Relaxed structures: In0.375Ga0.625As/Al0.625Ga0.375As0.75Sb0.25 on In0.125Al0.875As(001)

Each layer is strained to the substrate's lattice, and an alloy is one quasirandom cell.

Bulk Al0.625Ga0.375As0.75Sb0.25, strained in its (001) plane (10 Al, 12 As, 6 Ga and 4 Sb atoms), relaxed in r2SCAN+rVV10:
32
Lattice="8.0865 0 0 0 8.0865 0 0 0 11.6798" pbc="T T T"
Al 0.093 8.084 0.635
Al 0.023 4.046 0.742
Al 3.92 0.003 0.826
Al 4.037 4.044 0.939
Sb 6.098 0.004 2.235
As 1.979 4.042 2.242
As 6.114 4.042 2.248
As 1.958 0 2.26
Al 2.001 2.048 3.661
Al 2.003 6.037 3.657
Ga 6.079 5.985 3.747
Al 6.078 2.12 3.765
As 0.03 2.055 5.115
As 4.009 2.054 5.112
As 0.029 6.03 5.109
As 4.013 6.03 5.108
Al 0.09 8.082 6.445
Ga 0.013 4.048 6.549
Al 3.945 8.083 6.486
Ga 4.03 4.046 6.59
Sb 6.089 -0.001 7.983
As 1.99 4.041 7.97
As 6.099 4.042 7.988
As 1.989 8.08 7.971
Al 1.925 2.035 9.37
Ga 1.946 6.039 9.38
Ga 6.163 2.107 9.49
Ga 6.167 5.978 9.486
As 0.046 2.058 10.946
Sb 4.013 2.064 10.94
As 0.048 6.03 10.939
Sb 4.021 6.027 10.943

A superlattice of the two layers (17 Al, 43 As, 22 Ga, 9 In and 5 Sb atoms), relaxed in r2SCAN:
96
Lattice="8.0865 0 0 0 8.0865 0 0 0 35.2483" pbc="T T T"
Ga 4.018 4.083 0.644
Ga 4.045 8.037 0.632
Ga 0.021 4.092 0.69
In 8.078 8.054 0.711
As 6.049 4.134 2.045
As 2.034 4.135 2.088
As 2.146 7.989 2.168
As 5.933 7.991 2.174
In 2.071 2.046 3.637
In 6.013 2.061 3.625
Ga 2.063 6.032 3.628
Ga 6.017 6.019 3.614
As 8.081 6.06 4.973
As 4.044 5.96 5.112
As 8.082 2.009 5.16
As 4.045 2.127 5.302
Ga 4.042 4.088 6.712
In 8.085 4.084 6.69
In 4.043 8.042 6.712
In 8.083 8.03 6.7
As 2.12 4.065 8.221
As 5.964 4.066 8.221
As 2.019 8.079 8.34
As 6.064 8.08 8.338
Ga 2.056 2.064 9.678
Ga 6.028 2.063 9.674
Ga 2.056 6.036 9.676
Ga 6.028 6.039 9.671
As 8.082 2.138 11.038
As 8.082 5.966 10.995
As 4.045 6.066 11.116
As 4.045 2.024 11.16
Ga 4.054 4.075 12.547
Ga 8.073 4.084 12.523
In 0.002 8.069 12.515
Ga 4.041 8.055 12.562
As 2.014 4.132 13.913
As 6.069 4.128 13.966
As 2.103 8 14.042
As 5.983 7.998 14.038
In 6.05 2.035 15.526
In 2.035 2.071 15.49
Ga 2.035 6.016 15.47
Ga 6.049 6.048 15.505
As 0.018 6.04 16.917
As 4.023 6.021 16.939
As 0.016 2.039 17.115
As 4.026 2.05 17.14
Al 0.103 8.038 18.372
Al 3.935 8.036 18.367
Al 4.047 4.083 18.474
Al 8.082 4.084 18.454
As 2.021 4.069 19.854
As 6.064 4.068 19.895
As 2.025 8.057 19.897
Sb 6.057 8.063 19.882
Al 2.031 2.053 21.267
Al 2.031 6.03 21.313
Al 6.055 2.12 21.384
Ga 6.056 5.984 21.417
As 0.035 2.057 22.713
As 0.033 6.028 22.743
As 4.008 2.056 22.763
As 4.01 6.029 22.793
Al 0.092 0.003 24.07
Al 3.943 0.004 24.147
Ga 0.014 4.04 24.182
Ga 4.029 4.039 24.254
Sb 6.1 0.001 25.63
As 1.983 4.036 25.624
As 6.107 4.038 25.642
As 1.978 8.081 25.617
Al 1.921 2.029 27.02
Ga 1.944 6.04 27.035
Ga 6.171 2.103 27.147
Ga 6.173 5.978 27.144
As 0.053 2.056 28.604
Sb 4.012 2.055 28.586
As 0.052 6.027 28.608
Sb 4.02 6.034 28.604
Al 0.094 0.002 29.976
Al 0.035 4.036 30.09
Al 3.925 0.01 30.176
Al 4.026 4.033 30.263
As 1.954 0.014 31.605
Sb 6.107 0.017 31.586
As 1.992 4.027 31.605
As 6.102 4.021 31.563
Ga 6.077 5.964 33.048
Al 2.007 6.052 32.989
Al 2.005 2.035 33.051
Al 6.076 2.133 33.127
As 0.016 5.973 34.406
As 4.027 6.048 34.414
As 4.023 2.03 34.503
As 0.017 2.127 34.492
